Relaxed crystal structures

Y2ScNi2Bi5 (R-3m), relaxed in r2SCAN+rVV10:
{"group": "R-3m", "cell": {"a": 4.451, "c": 44.809}, "sites": [["Y", "6c", 0, 0, 0.2503], ["Sc", "3a", 0, 0, 0], ["Ni", "6c", 0, 0, 0.3129], ["Bi", "3b", 0, 0, 0.5], ["Bi", "6c", 0, 0, 0.1239], ["Bi", "6c", 0, 0, 0.3741]]}

Y2ScNi2Bi5 (I-4m2), relaxed in r2SCAN+rVV10:
{"group": "I-4m2", "cell": {"a": 4.437, "c": 25.034}, "sites": [["Sc", "2a", 0, 0, 0], ["Bi", "2b", 0, 0, 0.5], ["Bi", "4e", 0, 0, 0.1183], ["Y", "4e", 0, 0, 0.3543], ["Ni", "4f", 0, 0.5, 0.0608], ["Bi", "2c", 0, 0.5, 0.25], ["Bi", "2d", 0, 0.5, 0.75]]}

Y2ScNi2Bi5 (P21/m), relaxed in r2SCAN+rVV10:
{"group": "P2_1/m", "cell": {"a": 4.484, "b": 4.488, "c": 25.481, "beta": 92.19}, "sites": [["Y", "2e", 0.2633, 0.25, 0.0598], ["Bi", "2e", 0.7645, 0.75, 0.0655], ["Ni", "2e", 0.2781, 0.75, 0.1275], ["Sc", "2e", 0.7903, 0.75, 0.1859], ["Bi", "2e", 0.2915, 0.25, 0.1864], ["Ni", "2e", 0.8053, 0.25, 0.2447], ["Y", "2e", 0.3251, 0.25, 0.3132], ["Bi", "2e", 0.8295, 0.75, 0.3071], ["Bi", "2e", 0.2157, 0.25, 0.4378], ["Bi", "2e", 0.7078, 0.75, 0.4389]]}

Y2ScNi2Bi5 (Pm), relaxed in r2SCAN+rVV10:
{"group": "Pm", "cell": {"a": 4.501, "b": 4.48, "c": 101.343, "beta": 90.39}, "sites": [["Y", "1a", 0, 0, 0], ["Bi", "1b", 0.4981, 0.5, -0.0016], ["Y", "1b", 0.4818, 0.5, 0.0302], ["Bi", "1a", -0.0193, 0, 0.0304], ["Y", "1a", -0.0164, 0, 0.0614], ["Bi", "1b", 0.4835, 0.5, 0.0611], ["Y", "1b", 0.4872, 0.5, 0.0921], ["Bi", "1a", -0.0129, 0, 0.0922], ["Y", "1a", -0.0086, 0, 0.1232], ["Bi", "1b", 0.4915, 0.5, 0.1231], ["Y", "1b", 0.4954, 0.5, 0.154], ["Bi", "1a", -0.0045, 0, 0.1542], ["Y", "1a", -0.0005, 0, 0.185], ["Bi", "1b", 0.4994, 0.5, 0.185], ["Y", "1b", 0.5035, 0.5, 0.2157], ["Bi", "1a", 0.0036, 0, 0.2168], ["Y", "1a", 0.0082, 0, 0.2483], ["Bi", "1b", 0.5082, 0.5, 0.2481], ["Y", "1b", 0.5129, 0.5, 0.28], ["Bi", "1a", 0.0129, 0, 0.2801], ["Y", "1a", 0.0177, 0, 0.3119], ["Bi", "1b", 0.5177, 0.5, 0.3119], ["Y", "1b", 0.5224, 0.5, 0.3437], ["Bi", "1a", 0.0224, 0, 0.3438], ["Y", "1a", 0.0272, 0, 0.3756], ["Bi", "1b", 0.5272, 0.5, 0.3756], ["Y", "1b", 0.532, 0.5, 0.4075], ["Bi", "1a", 0.032, 0, 0.4074], ["Y", "1a", 0.0368, 0, 0.4391], ["Bi", "1b", 0.5368, 0.5, 0.4395], ["Sc", "1b", 0.5414, 0.5, 0.4701], ["Bi", "1a", 0.0415, 0, 0.4704], ["Sc", "1a", 0.0461, 0, 0.5004], ["Bi", "1b", 0.5461, 0.5, 0.5003], ["Sc", "1b", 0.5508, 0.5, 0.5304], ["Bi", "1a", 0.0508, 0, 0.5305], ["Sc", "1a", 0.0555, 0, 0.5605], ["Bi", "1b", 0.5555, 0.5, 0.5605], ["Sc", "1b", 0.5602, 0.5, 0.5906], ["Bi", "1a", 0.0602, 0, 0.5906], ["Sc", "1a", 0.065, 0, 0.6207], ["Bi", "1b", 0.5649, 0.5, 0.6207], ["Sc", "1b", 0.5697, 0.5, 0.6508], ["Bi", "1a", 0.0697, 0, 0.6508], ["Sc", "1a", 0.0748, 0, 0.6808], ["Bi", "1b", 0.5756, 0.5, 0.6809], ["Y", "1b", 0.5846, 0.5, 0.7129], ["Bi", "1a", 0.0865, 0, 0.7112], ["Ni", "1a", 0.5059, 0, 0.2324], ["Ni", "1b", 0.0106, 0.5, 0.2642], ["Ni", "1a", 0.5153, 0, 0.296], ["Ni", "1b", 0.02, 0.5, 0.3279], ["Ni", "1a", 0.5248, 0, 0.3597], ["Ni", "1b", 0.0296, 0.5, 0.3916], ["Ni", "1a", 0.5344, 0, 0.4234], ["Ni", "1b", 0.0392, 0.5, 0.4555], ["Ni", "1a", 0.5438, 0, 0.4853], ["Ni", "1b", 0.0485, 0.5, 0.5154], ["Ni", "1a", 0.5532, 0, 0.5455], ["Ni", "1b", 0.0579, 0.5, 0.5755], ["Ni", "1a", 0.5626, 0, 0.6056], ["Ni", "1b", 0.0673, 0.5, 0.6357], ["Ni", "1a", 0.5722, 0, 0.6657], ["Ni", "1b", 0.0793, 0.5, 0.6955], ["Bi", "1a", 0.7651, 0, 0.7455], ["Bi", "1b", 0.3081, 0.5, 0.7425], ["Bi", "1a", 0.8168, 0, 0.7764], ["Bi", "1b", 0.2706, 0.5, 0.7739], ["Bi", "1a", 0.7631, 0, 0.8099], ["Bi", "1b", 0.3125, 0.5, 0.8061], ["Bi", "1a", 0.8106, 0, 0.8408], ["Bi", "1b", 0.2602, 0.5, 0.8376], ["Bi", "1a", -0.2342, 0, 0.8739], ["Bi", "1b", 0.315, 0.5, 0.8701], ["Bi", "1a", -0.1797, 0, 0.9049], ["Bi", "1b", 0.2695, 0.5, 0.9015], ["Bi", "1a", -0.2115, 0, 0.9377], ["Bi", "1b", 0.336, 0.5, 0.9345], ["Bi", "1a", -0.1716, 0, 0.9686], ["Bi", "1b", 0.2814, 0.5, 0.9658]]}

Y2ScNi2Bi5 (P3m1), relaxed in r2SCAN+rVV10:
{"group": "P3m1", "cell": {"a": 4.455, "c": 119.983}, "sites": [["Bi", "1a", 0, 0, 0], ["Y", "1b", "1/3", "2/3", 0.0158], ["Bi", "1c", "2/3", "1/3", 0.0309], ["Y", "1a", 0, 0, 0.046], ["Bi", "1b", "1/3", "2/3", 0.0611], ["Y", "1c", "2/3", "1/3", 0.0763], ["Bi", "1a", 0, 0, 0.0914], ["Y", "1b", "1/3", "2/3", 0.1065], ["Bi", "1c", "2/3", "1/3", 0.1216], ["Y", "1a", 0, 0, 0.1367], ["Bi", "1b", "1/3", "2/3", 0.1519], ["Y", "1c", "2/3", "1/3", 0.1669], ["Bi", "1a", 0, 0, 0.1821], ["Y", "1b", "1/3", "2/3", 0.197], ["Bi", "1c", "2/3", "1/3", 0.2123], ["Y", "1a", 0, 0, 0.2271], ["Bi", "1b", "1/3", "2/3", 0.2431], ["Ni", "1a", 0, 0, 0.2508], ["Y", "1c", "2/3", "1/3", 0.2589], ["Bi", "1a", 0, 0, 0.2745], ["Ni", "1c", "2/3", "1/3", 0.2823], ["Y", "1b", "1/3", "2/3", 0.2903], ["Bi", "1c", "2/3", "1/3", 0.3059], ["Ni", "1b", "1/3", "2/3", 0.3137], ["Y", "1a", 0, 0, 0.3217], ["Bi", "1b", "1/3", "2/3", 0.3372], ["Ni", "1a", 0, 0, 0.3451], ["Y", "1c", "2/3", "1/3", 0.3531], ["Bi", "1a", 0, 0, 0.3686], ["Ni", "1c", "2/3", "1/3", 0.3765], ["Y", "1b", "1/3", "2/3", 0.3844], ["Bi", "1c", "2/3", "1/3", 0.4], ["Ni", "1b", "1/3", "2/3", 0.4079], ["Y", "1a", 0, 0, 0.4158], ["Bi", "1b", "1/3", "2/3", 0.4314], ["Ni", "1a", 0, 0, 0.4393], ["Y", "1c", "2/3", "1/3", 0.4471], ["Bi", "1a", 0, 0, 0.463], ["Ni", "1c", "2/3", "1/3", 0.4705], ["Sc", "1b", "1/3", "2/3", 0.4776], ["Bi", "1c", "2/3", "1/3", 0.4925], ["Ni", "1b", "1/3", "2/3", 0.4997], ["Sc", "1a", 0, 0, 0.507], ["Bi", "1b", "1/3", "2/3", 0.5219], ["Ni", "1a", 0, 0, 0.5291], ["Sc", "1c", "2/3", "1/3", 0.5364], ["Bi", "1a", 0, 0, 0.5513], ["Ni", "1c", "2/3", "1/3", 0.5584], ["Sc", "1b", "1/3", "2/3", 0.5658], ["Bi", "1c", "2/3", "1/3", 0.5807], ["Ni", "1b", "1/3", "2/3", 0.5878], ["Sc", "1a", 0, 0, 0.5952], ["Bi", "1b", "1/3", "2/3", 0.6101], ["Ni", "1a", 0, 0, 0.6172], ["Sc", "1c", "2/3", "1/3", 0.6246], ["Bi", "1a", 0, 0, 0.6394], ["Ni", "1c", "2/3", "1/3", 0.6466], ["Sc", "1b", "1/3", "2/3", 0.654], ["Bi", "1c", "2/3", "1/3", 0.6688], ["Ni", "1b", "1/3", "2/3", 0.676], ["Sc", "1a", 0, 0, 0.6835], ["Bi", "1b", "1/3", "2/3", 0.6981], ["Ni", "1a", 0, 0, 0.7054], ["Y", "1c", "2/3", "1/3", 0.7141], ["Bi", "1a", 0, 0, 0.7298], ["Bi", "1b", "1/3", "2/3", 0.7458], ["Bi", "1c", "2/3", "1/3", 0.7628], ["Bi", "1a", 0, 0, 0.778], ["Bi", "1b", "1/3", "2/3", 0.7962], ["Bi", "1c", "2/3", "1/3", 0.8108], ["Bi", "1a", 0, 0, 0.8311], ["Bi", "1c", "2/3", "1/3", 0.8455], ["Bi", "1b", "1/3", "2/3", 0.8663], ["Bi", "1c", "2/3", "1/3", 0.8804], ["Bi", "1a", 0, 0, 0.9002], ["Bi", "1b", "1/3", "2/3", 0.9143], ["Bi", "1c", "2/3", "1/3", 0.9339], ["Bi", "1a", 0, 0, 0.9482], ["Bi", "1b", "1/3", "2/3", 0.9671], ["Bi", "1c", "2/3", "1/3", 0.982]]}

Y2ScNi2Bi5 (Pm), relaxed in r2SCAN+rVV10:
{"group": "Pm", "cell": {"a": 4.455, "b": 4.508, "c": 25.524, "beta": 89.47}, "sites": [["Y", "1a", 0, 0, 0], ["Bi", "1b", 0.4964, 0.5, -0.0046], ["Y", "1b", 0.4553, 0.5, 0.1196], ["Bi", "1a", -0.0459, 0, 0.125], ["Ni", "1a", 0.4495, 0, 0.1874], ["Sc", "1a", -0.0539, 0, 0.2453], ["Bi", "1b", 0.4457, 0.5, 0.2457], ["Ni", "1b", -0.0573, 0.5, 0.3054], ["Sc", "1b", 0.4393, 0.5, 0.3658], ["Bi", "1a", -0.0605, 0, 0.3647], ["Ni", "1a", 0.4364, 0, 0.4231], ["Y", "1a", -0.0668, 0, 0.4917], ["Bi", "1b", 0.4335, 0.5, 0.4855], ["Y", "1b", 0.4261, 0.5, 0.6106], ["Bi", "1a", -0.0742, 0, 0.6164], ["Ni", "1a", 0.4188, 0, 0.6799], ["Bi", "1b", 0.4219, 0.5, 0.7412], ["Bi", "1a", 0.9101, 0, 0.7478], ["Bi", "1b", 0.3295, 0.5, 0.8725], ["Bi", "1a", 0.8693, 0, 0.8769]]}

Y2ScNi2Bi5 (P-4m2), relaxed in r2SCAN+rVV10:
{"group": "P-4m2", "cell": {"a": 4.433, "c": 25.059}, "sites": [["Ni", "1a", 0, 0, 0], ["Bi", "2g", 0, 0.5, 0.051], ["Y", "2g", 0, 0.5, 0.9141], ["Bi", "2e", 0, 0, 0.1868], ["Bi", "2f", 0.5, 0.5, 0.1892], ["Y", "2g", 0, 0.5, 0.2931], ["Bi", "2g", 0, 0.5, 0.6781], ["Ni", "2f", 0.5, 0.5, 0.3785], ["Sc", "2g", 0, 0.5, 0.5579], ["Bi", "2g", 0, 0.5, 0.4354], ["Ni", "1d", 0, 0, 0.5]]}

Y2ScNi2Bi5 (P-4m2), relaxed in r2SCAN+rVV10:
{"group": "P-4m2", "cell": {"a": 4.434, "c": 99.987}, "sites": [["Ni", "1a", 0, 0, 0], ["Ni", "2e", 0, 0, 0.0942], ["Ni", "2e", 0, 0, 0.1884], ["Ni", "2e", 0, 0, 0.2826], ["Bi", "2g", 0, 0.5, 0.0128], ["Bi", "2g", 0, 0.5, 0.107], ["Bi", "2g", 0, 0.5, 0.2012], ["Bi", "2g", 0, 0.5, 0.2954], ["Bi", "2g", 0, 0.5, 0.9186], ["Bi", "2g", 0, 0.5, 0.8244], ["Bi", "2g", 0, 0.5, 0.7301], ["Y", "2g", 0, 0.5, 0.9786], ["Y", "2g", 0, 0.5, 0.0728], ["Y", "2g", 0, 0.5, 0.167], ["Y", "2g", 0, 0.5, 0.2612], ["Y", "2g", 0, 0.5, 0.8844], ["Y", "2g", 0, 0.5, 0.7902], ["Y", "2g", 0, 0.5, 0.6959], ["Bi", "2e", 0, 0, 0.0471], ["Bi", "2f", 0.5, 0.5, 0.0471], ["Bi", "2e", 0, 0, 0.1413], ["Bi", "2f", 0.5, 0.5, 0.1413], ["Bi", "2e", 0, 0, 0.2355], ["Bi", "2f", 0.5, 0.5, 0.2355], ["Bi", "2e", 0, 0, 0.3295], ["Bi", "2f", 0.5, 0.5, 0.3299], ["Y", "2g", 0, 0.5, 0.3561], ["Bi", "2g", 0, 0.5, 0.6368], ["Ni", "2f", 0.5, 0.5, 0.3775], ["Sc", "2g", 0, 0.5, 0.6069], ["Bi", "2g", 0, 0.5, 0.3919], ["Ni", "2e", 0, 0, 0.408], ["Sc", "2g", 0, 0.5, 0.423], ["Bi", "2g", 0, 0.5, 0.5766], ["Ni", "2f", 0.5, 0.5, 0.4387], ["Sc", "2g", 0, 0.5, 0.546], ["Bi", "2g", 0, 0.5, 0.4539], ["Ni", "2e", 0, 0, 0.4693], ["Sc", "2g", 0, 0.5, 0.4846], ["Bi", "2g", 0, 0.5, 0.5153], ["Ni", "1c", 0.5, 0.5, 0.5]]}

Y2NiBi4 (Pccm), relaxed in r2SCAN+rVV10:
{"group": "Pccm", "cell": {"a": 9.372, "b": 6.258, "c": 6.315}, "sites": [["Ni", "2e", 0, 0, 0.25], ["Bi", "4q", 0.1282, 0.2718, 0], ["Y", "4q", 0.7694, 0.2375, 0], ["Bi", "2f", 0.5, 0, 0.25], ["Bi", "2h", 0.5, 0.5, 0.25]]}

Y2NiBi4 (P4/nmm), relaxed in r2SCAN+rVV10:
{"group": "P4/nmm", "origin": 1, "cell": {"a": 4.456, "c": 18.657}, "sites": [["Ni", "2a", 0, 0, 0], ["Bi", "2c", 0, 0.5, 0.0741], ["Y", "2c", 0, 0.5, 0.8843], ["Bi", "4f", 0, 0, 0.2533], ["Bi", "2c", 0, 0.5, 0.5665], ["Y", "2c", 0, 0.5, 0.392]]}

Y2ScNi2Bi5 (I-42d), relaxed in r2SCAN+rVV10:
{"group": "I-42d", "cell": {"a": 9.742, "c": 10.591}, "sites": [["Sc", "4a", 0, 0, 0], ["Bi", "4b", 0, 0, 0.5], ["Y", "8d", 0.6405, 0.25, 0.125], ["Ni", "8d", 0.1315, 0.25, 0.125], ["Bi", "16e", 0.9183, 0.1898, 0.2677]]}

Y2ScNi2Bi5 (C2/m), relaxed in r2SCAN+rVV10:
{"group": "C2/m", "cell": {"a": 204.229, "b": 4.483, "c": 4.475, "beta": 89.48}, "sites": [["Bi", "4i", 0.0074, 0, 0.9894], ["Bi", "4i", 0.5091, 0, 0.4568], ["Bi", "4i", 0.0258, 0, -0.0945], ["Bi", "4i", 0.5239, 0, 0.4409], ["Bi", "4i", 0.0407, 0, -0.1223], ["Bi", "4i", 0.5416, 0, 0.3419], ["Bi", "4i", 0.0585, 0, -0.1868], ["Bi", "4i", 0.5566, 0, 0.3506], ["Y", "4i", 0.0715, 0, 0.324], ["Bi", "4i", 0.5737, 0, 0.8224], ["Sc", "4i", 0.5884, 0, 0.8172], ["Bi", "4i", 0.0881, 0, 0.3169], ["Sc", "4i", 0.1032, 0, 0.3113], ["Bi", "4i", 0.6033, 0, 0.8112], ["Sc", "4i", 0.6182, 0, 0.8051], ["Bi", "4i", 0.1182, 0, 0.3051], ["Sc", "4i", 0.1332, 0, 0.2988], ["Bi", "4i", 0.6331, 0, 0.7989], ["Y", "4i", 0.6486, 0, 0.7924], ["Bi", "4i", 0.1484, 0, 0.2925], ["Y", "4i", 0.1644, 0, 0.2858], ["Bi", "4i", 0.6644, 0, 0.7858], ["Y", "4i", 0.6801, 0, 0.7792], ["Bi", "4i", 0.1802, 0, 0.2792], ["Y", "4i", 0.1963, 0, 0.2725], ["Bi", "4i", 0.6958, 0, 0.7727], ["Y", "4i", 0.7116, 0, 0.766], ["Bi", "4i", 0.2116, 0, 0.2661], ["Y", "4i", 0.227, 0, 0.2596], ["Bi", "4i", 0.7269, 0, 0.7596], ["Y", "4i", 0.7423, 0, 0.7532], ["Bi", "4i", 0.2423, 0, 0.2532], ["Ni", "4i", 0.081, 0, 0.8193], ["Ni", "4i", 0.5958, 0, 0.3142], ["Ni", "4i", 0.1107, 0, 0.8081], ["Ni", "4i", 0.6256, 0, 0.302], ["Ni", "4i", 0.1405, 0, 0.7958], ["Ni", "4i", 0.6564, 0, 0.2891], ["Ni", "4i", 0.1723, 0, 0.7825], ["Ni", "4i", 0.688, 0, 0.276]]}

Y2ScNi2Bi5 (P-4m2), relaxed in r2SCAN+rVV10:
{"group": "P-4m2", "cell": {"a": 4.432, "c": 50.074}, "sites": [["Y", "2g", 0, 0.5, 0.0429], ["Y", "2g", 0, 0.5, 0.2314], ["Y", "2g", 0, 0.5, 0.6648], ["Y", "2g", 0, 0.5, 0.8545], ["Sc", "2g", 0, 0.5, 0.4092], ["Sc", "2g", 0, 0.5, 0.5312], ["Ni", "1a", 0, 0, 0], ["Ni", "1d", 0, 0, 0.5], ["Ni", "2e", 0, 0, 0.378], ["Ni", "2f", 0.5, 0.5, 0.1885], ["Ni", "2f", 0.5, 0.5, 0.4388], ["Bi", "2e", 0, 0, 0.0939], ["Bi", "2e", 0, 0, 0.2828], ["Bi", "2f", 0.5, 0.5, 0.0946], ["Bi", "2f", 0.5, 0.5, 0.2821], ["Bi", "2g", 0, 0.5, 0.163], ["Bi", "2g", 0, 0.5, 0.3494], ["Bi", "2g", 0, 0.5, 0.4698], ["Bi", "2g", 0, 0.5, 0.5933], ["Bi", "2g", 0, 0.5, 0.786], ["Bi", "2g", 0, 0.5, 0.9745]]}
